Relaxed crystal structures

Sr6Ni (Pnma), relaxed in r2SCAN:
{"group": "Pnma", "cell": {"a": 14.17, "b": 12.894, "c": 7.433}, "sites": [["Sr", "4c", 0.0012, 0.25, 0.2349], ["Sr", "4c", 0.2456, 0.25, 0.5949], ["Sr", "8d", 0.005, 0.0883, 0.75], ["Sr", "8d", 0.2442, 0.0891, 0.0787], ["Ni", "4c", 0.1223, 0.25, 0.9155]]}

Sr6Ni (Cmcm), relaxed in r2SCAN:
{"group": "Cmcm", "cell": {"a": 4.359, "b": 72.434, "c": 4.262}, "sites": [["Sr", "4c", 0, 0.0214, 0.25], ["Sr", "4c", 0, 0.4404, 0.25], ["Sr", "4c", 0, 0.1016, 0.25], ["Sr", "4c", 0, 0.356, 0.25], ["Sr", "4c", 0, 0.1864, 0.25], ["Sr", "4c", 0, 0.2712, 0.25], ["Ni", "4c", 0, 0.4934, 0.25]]}

Sr6Ni (Pnma), relaxed in PBEsol:
{"group": "Pnma", "cell": {"a": 13.763, "b": 12.602, "c": 7.257}, "sites": [["Sr", "4c", 0.0018, 0.25, 0.2378], ["Sr", "4c", 0.2485, 0.25, 0.5956], ["Sr", "8d", 0.0056, 0.0875, 0.7513], ["Sr", "8d", 0.2453, 0.0882, 0.0817], ["Ni", "4c", 0.1244, 0.25, 0.9166]]}

Sr6Ni (Cmcm), relaxed in PBEsol:
{"group": "Cmcm", "cell": {"a": 4.273, "b": 68.796, "c": 4.19}, "sites": [["Sr", "4c", 0, 0.0219, 0.25], ["Sr", "4c", 0, 0.4405, 0.25], ["Sr", "4c", 0, 0.1017, 0.25], ["Sr", "4c", 0, 0.3559, 0.25], ["Sr", "4c", 0, 0.1865, 0.25], ["Sr", "4c", 0, 0.2711, 0.25], ["Ni", "4c", 0, 0.4924, 0.25]]}

DyNiZn (Pnma), relaxed in r2SCAN:
{"group": "Pnma", "cell": {"a": 6.7, "b": 3.945, "c": 7.85}, "sites": [["Dy", "4c", 0.0428, 0.25, 0.6847], ["Zn", "4c", 0.1368, 0.25, 0.0602], ["Ni", "4c", 0.2592, 0.25, 0.3766]]}

TmNiAl2 (Cmcm), relaxed in r2SCAN:
{"group": "Cmcm", "cell": {"a": 4.018, "b": 9.963, "c": 6.811}, "sites": [["Tm", "4c", 0, 0.0621, 0.25], ["Ni", "4c", 0, 0.7852, 0.25], ["Al", "8f", 0, 0.3443, 0.0542]]}
